Relaxed structures: YPt3P

In YPt3P, one P atom in 6 was replaced by S, As or Se. All runs used one cell of 30 atoms, in which the atoms and the lattice relaxed.

YPt3P (Pm), relaxed in r2SCAN:
{"group": "Pm", "cell": {"a": 3.976, "b": 3.978, "c": 5.486, "beta": 90.03}, "sites": [["P", "1b", 0.4994, 0.5, 0.2502], ["Pt", "1a", 0.5, 0, 0.4836], ["Pt", "1b", 0.5005, 0.5, 0.8434], ["Pt", "1b", 0.9997, 0.5, 0.4838], ["Y", "1a", 0.0004, 0, 0.0036]]}

YPt3P (Pm), relaxed in PBEsol:
{"group": "Pm", "cell": {"a": 3.947, "b": 3.95, "c": 5.46, "beta": 90.04}, "sites": [["P", "1b", 0.4994, 0.5, 0.2484], ["Pt", "1a", 0.4999, 0, 0.4845], ["Pt", "1b", 0.5006, 0.5, 0.841], ["Pt", "1b", 0.9997, 0.5, 0.4846], ["Y", "1a", 0.0004, 0, 0.0062]]}

YPt3P (Pm), relaxed in HSE06:
{"group": "Pm", "cell": {"a": 3.957, "b": 3.961, "c": 5.49, "beta": 90.01}, "sites": [["P", "1b", 0.4998, 0.5, 0.2512], ["Pt", "1a", 0.4999, 0, 0.4831], ["Pt", "1b", 0.5002, 0.5, 0.8445], ["Pt", "1b", 0.9999, 0.5, 0.4832], ["Y", "1a", 0.0002, 0, 0.0027]]}

S substituting for P in YPt3P (Pm), 1 in 6, relaxed in r2SCAN:
30
Lattice="-3.9723 3.9814 5.49 -3.9723 -3.9814 5.49 7.9562 -3.9814 5.4984" pbc="T T T"
Y 0.014 -0.008 0.01
Pt -0.008 -1.991 2.804
Pt -1.982 -0.003 2.835
Pt 3.982 -1.991 2.886
P -1.985 -1.991 4.108
P 1.98 -1.991 4.1
P -1.984 1.991 4.099
Y 0.007 0.001 5.432
Y -3.958 0.008 5.5
Pt -1.957 -1.991 6.337
Pt 1.967 -1.991 6.347
Pt -1.939 1.991 6.33
Pt -1.986 -3.99 8.251
Pt -3.975 -1.991 8.26
Pt 0.006 -1.991 8.285
Pt 3.978 -1.991 8.34
Pt -5.954 0.003 8.325
Pt -1.986 0.009 8.251
Pt 3.984 -5.972 8.37
Pt 1.996 -3.979 8.368
Pt 1.996 -0.003 8.368
P 1.995 -5.972 9.641
P 1.983 -1.991 9.611
S -1.987 -1.991 9.724
Y -3.965 -0.001 10.922
Y -0.004 -4 10.953
Y -0.004 0.018 10.953
Pt 1.965 -1.991 11.843
Pt 2.003 -5.972 11.86
Pt -1.979 -1.991 11.953

S substituting for P in YPt3P (Pm), 1 in 6, relaxed in PBEsol:
30
Lattice="-3.944 3.9514 5.463 -3.944 -3.9514 5.463 7.8982 -3.9514 5.4704" pbc="T T T"
Pt -0.005 -1.976 2.793
Pt -1.969 -0.002 2.817
Pt 3.953 -1.976 2.855
P -1.973 -1.976 4.099
P 1.968 -1.976 4.096
P -1.974 1.976 4.099
Y 0.002 -0.002 5.397
Pt -1.952 -1.976 6.324
Pt 1.955 -1.976 6.332
Pt -1.935 1.976 6.324
Pt -1.971 -3.955 8.232
Pt -3.946 -1.976 8.235
Pt -1.971 0.004 8.232
Pt 3.953 -5.927 8.309
Pt 1.98 -3.95 8.31
Pt 0.004 -1.976 8.252
Pt 3.95 -1.976 8.287
Pt -5.913 0.002 8.28
Pt 1.98 -0.001 8.31
P 1.98 -5.927 9.598
P 1.972 -1.976 9.572
S -1.972 -1.976 9.653
Y 0.002 -3.97 10.89
Y 3.966 -3.943 10.915
Y -3.942 0.002 10.86
Y 0.002 0.018 10.89
Pt 1.994 -5.927 11.813
Pt 1.959 -1.976 11.797
Pt -1.968 -1.976 11.873
Y 0.022 -3.959 16.378

S substituting for P in YPt3P (Pm), 1 in 6, relaxed in HSE06:
30
Lattice="-3.9577 3.9638 5.4928 -3.9577 -3.9638 5.4928 7.9217 -3.9638 5.4973" pbc="T T T"
Pt -0.01 -1.982 2.815
Pt -1.975 -0.003 2.839
Pt 3.97 -1.982 2.885
P -1.985 -1.982 4.101
P 1.975 -1.982 4.088
P -1.98 1.982 4.102
Y 0 0 5.449
Y 3.956 -3.945 5.478
Y -3.945 0.009 5.497
Y -3.945 3.955 5.497
Pt -1.96 -1.982 6.335
Pt 1.953 -1.982 6.335
Pt -1.94 1.982 6.337
Pt -1.979 -3.968 8.279
Pt -3.961 -1.982 8.287
Pt 0.004 -1.982 8.291
Pt 3.962 -1.982 8.339
Pt -5.933 0.003 8.332
Pt -1.979 0.005 8.279
Pt 3.963 -5.946 8.361
Pt 1.983 -3.962 8.362
Pt 1.983 -0.002 8.362
P 1.99 -5.946 9.637
P 1.977 -1.982 9.601
S -1.977 -1.982 9.701
Y -3.957 0 10.941
Y -0.002 -3.983 10.971
Pt 1.958 -1.982 11.836
Pt 2.002 -5.946 11.859
Pt -1.98 -1.982 11.934

As substituting for P in YPt3P (Pm), 1 in 6, relaxed in r2SCAN:
30
Lattice="-3.9818 3.9864 5.5109 -3.9818 -3.9864 5.5109 7.9707 -3.9864 5.5161" pbc="T T T"
Pt -0.009 -1.993 2.836
Pt -1.997 -0.004 2.845
Pt 3.985 -1.993 2.867
P -1.984 -1.993 4.128
P 1.984 -1.993 4.121
P -1.988 1.993 4.11
Y -3.981 -3.985 5.514
Y 0.001 -3.973 5.532
Y -3.981 -0.002 5.514
Y 0.001 -0.014 5.532
Pt -1.977 1.993 6.341
Pt -1.985 -1.993 6.359
Pt 2.021 -1.993 6.364
Pt -1.992 -4.02 8.284
Pt -4.017 -1.993 8.28
Pt 0.037 -1.993 8.289
Pt -1.992 0.034 8.284
Pt 3.995 -5.98 8.398
Pt 2.005 -3.98 8.391
Pt 3.986 -1.993 8.37
Pt -5.979 0.004 8.356
Pt 2.005 -0.006 8.391
P 1.991 -5.98 9.653
As -1.994 -1.993 9.67
P 1.99 -1.993 9.657
Y 0.012 -3.992 11.012
Y 0.012 0.006 11.012
Pt 1.973 -5.98 11.883
Pt 1.984 -1.993 11.892
Pt -1.975 -1.993 11.99

As substituting for P in YPt3P (Pm), 1 in 6, relaxed in PBEsol:
30
Lattice="-3.9529 3.9581 5.4873 -3.9529 -3.9581 5.4873 7.9135 -3.9581 5.4929" pbc="T T T"
Pt -0.008 -1.979 2.818
Pt -1.983 -0.003 2.828
Pt 3.955 -1.979 2.851
P -1.968 -1.979 4.12
P 1.97 -1.979 4.115
P -1.972 1.979 4.104
Y 0.001 -3.943 5.489
Y 0.001 -0.015 5.489
Pt -1.971 -1.979 6.345
Pt -1.962 1.979 6.329
Pt 2.009 -1.979 6.352
Pt -1.977 -3.989 8.247
Pt -3.985 -1.979 8.242
Pt -1.977 0.031 8.247
Pt 0.035 -1.979 8.25
Pt 3.957 -1.979 8.331
Pt -5.935 0.003 8.315
Pt 3.966 -5.937 8.359
Pt 1.99 -3.952 8.35
Pt 1.99 -0.006 8.35
P 1.976 -5.937 9.622
As -1.979 -1.979 9.64
P 1.974 -1.979 9.626
Y 0.014 -3.965 10.949
Y 0.014 0.006 10.949
Y 3.96 -3.959 10.967
Pt 1.957 -5.937 11.847
Pt 1.969 -1.979 11.856
Pt -1.959 -1.979 11.95
Y 0.007 -3.957 16.454

As substituting for P in YPt3P (Pm), 1 in 6, relaxed in HSE06:
30
Lattice="-3.9646 3.97 5.5162 -3.9646 -3.97 5.5162 7.9337 -3.97 5.5194" pbc="T T T"
Pt -0.009 -1.985 2.841
Pt -1.989 -0.003 2.849
Pt 3.967 -1.985 2.869
P -1.974 -1.985 4.126
P 1.976 -1.985 4.119
P -1.978 1.985 4.11
Y -3.965 -3.968 5.519
Y -0.002 -3.956 5.541
Y 3.976 -3.963 5.517
Y -3.965 -0.002 5.519
Y -0.002 -0.014 5.541
Pt -1.973 1.985 6.343
Pt -1.98 -1.985 6.36
Pt 2.008 -1.985 6.364
Pt -1.985 -4.003 8.3
Pt -3.999 -1.985 8.296
Pt 0.036 -1.985 8.302
Pt -1.985 0.033 8.3
Pt 3.976 -5.955 8.404
Pt 1.994 -3.964 8.397
Pt 3.968 -1.985 8.377
Pt -5.954 0.003 8.365
Pt 1.994 -0.006 8.397
P 1.981 -5.955 9.653
As -1.984 -1.985 9.672
P 1.98 -1.985 9.657
Y 0.011 -3.976 11.033
Pt 1.964 -5.955 11.886
Pt 1.974 -1.985 11.895
Pt -1.969 -1.985 11.992

Se substituting for P in YPt3P (Pm), 1 in 6, relaxed in r2SCAN:
30
Lattice="-3.9834 3.9905 5.5208 -3.9834 -3.9905 5.5208 7.9793 -3.9905 5.5298" pbc="T T T"
Y 0.009 -0.005 0.015
Pt -0.012 -1.995 2.822
Pt -1.99 -0.005 2.848
Pt 3.986 -1.995 2.914
P -1.98 -1.995 4.126
P 1.98 -1.995 4.114
P -1.987 1.995 4.1
Y -0.004 -3.972 5.532
Y 3.997 -3.964 5.518
Y -3.975 0.005 5.536
Y -0.004 -0.018 5.532
Pt -1.952 1.995 6.329
Pt -1.976 -1.995 6.355
Pt 2.006 -1.995 6.369
Pt -1.996 -4.026 8.234
Pt -4.017 -1.995 8.248
Pt -1.996 0.035 8.234
Pt 0.038 -1.995 8.263
Pt 4.006 -5.986 8.445
Pt 2.008 -3.981 8.441
Pt 3.991 -1.995 8.389
Pt -5.973 0.005 8.369
Pt 2.008 -0.01 8.441
P 1.996 -5.986 9.691
P 1.989 -1.995 9.676
Se -1.993 -1.995 9.773
Y 0.014 -4.017 11.039
Pt 1.989 -5.986 11.915
Pt 1.97 -1.995 11.915
Pt -1.973 -1.995 12.1

Se substituting for P in YPt3P (Pm), 1 in 6, relaxed in PBEsol:
30
Lattice="-3.954 3.9608 5.4941 -3.954 -3.9608 5.4941 7.9199 -3.9608 5.5027" pbc="T T T"
Pt -0.01 -1.98 2.807
Pt -1.978 -0.004 2.831
Pt 3.957 -1.98 2.886
P -1.967 -1.98 4.118
P 1.967 -1.98 4.11
P -1.975 1.98 4.1
Y -0.007 -3.94 5.479
Y 3.972 -3.935 5.478
Y -3.947 0.006 5.486
Y -0.007 -0.021 5.479
Y -3.947 3.955 5.486
Pt -1.965 -1.98 6.343
Pt -1.94 1.98 6.324
Pt 1.993 -1.98 6.356
Pt -1.979 -3.993 8.213
Pt -3.986 -1.98 8.221
Pt 0.036 -1.98 8.233
Pt -1.979 0.032 8.213
Pt 3.962 -1.98 8.341
Pt -5.932 0.004 8.325
Pt 3.974 -5.941 8.39
Pt 1.994 -3.952 8.386
Pt 1.994 -0.009 8.386
P 1.976 -1.98 9.64
P 1.981 -5.941 9.651
Se -1.977 -1.98 9.715
Y 0.018 -3.987 10.972
Pt 1.976 -5.941 11.87
Pt 1.959 -1.98 11.871
Pt -1.961 -1.98 12.031

Se substituting for P in YPt3P (Pm), 1 in 6, relaxed in HSE06:
30
Lattice="-3.969 3.9732 5.5229 -3.969 -3.9732 5.5229 7.9452 -3.9732 5.5281" pbc="T T T"
Pt -0.015 -1.987 2.832
Pt 3.975 -1.987 2.913
Pt -1.985 -0.005 2.851
P -1.981 -1.987 4.121
P 1.975 -1.987 4.102
P -1.984 1.987 4.103
Y -0.011 -3.956 5.541
Y 3.985 -3.947 5.537
Y -3.961 0.006 5.53
Y -0.011 -0.017 5.541
Y -3.961 3.967 5.53
Pt -1.953 1.987 6.337
Pt -1.979 -1.987 6.355
Pt 1.989 -1.987 6.357
Pt -1.989 -4.006 8.264
Pt -4.002 -1.987 8.278
Pt 0.034 -1.987 8.273
Pt -1.989 0.033 8.264
Pt 3.985 -5.96 8.432
Pt 1.996 -3.965 8.431
Pt 3.974 -1.987 8.387
Pt -5.954 0.005 8.374
Pt 1.996 -0.009 8.431
P 1.991 -5.96 9.685
P 1.982 -1.987 9.664
Se -1.981 -1.987 9.752
Y 0.016 -4 11.06
Pt 1.991 -5.96 11.912
Pt 1.965 -1.987 11.905
Pt -1.975 -1.987 12.078
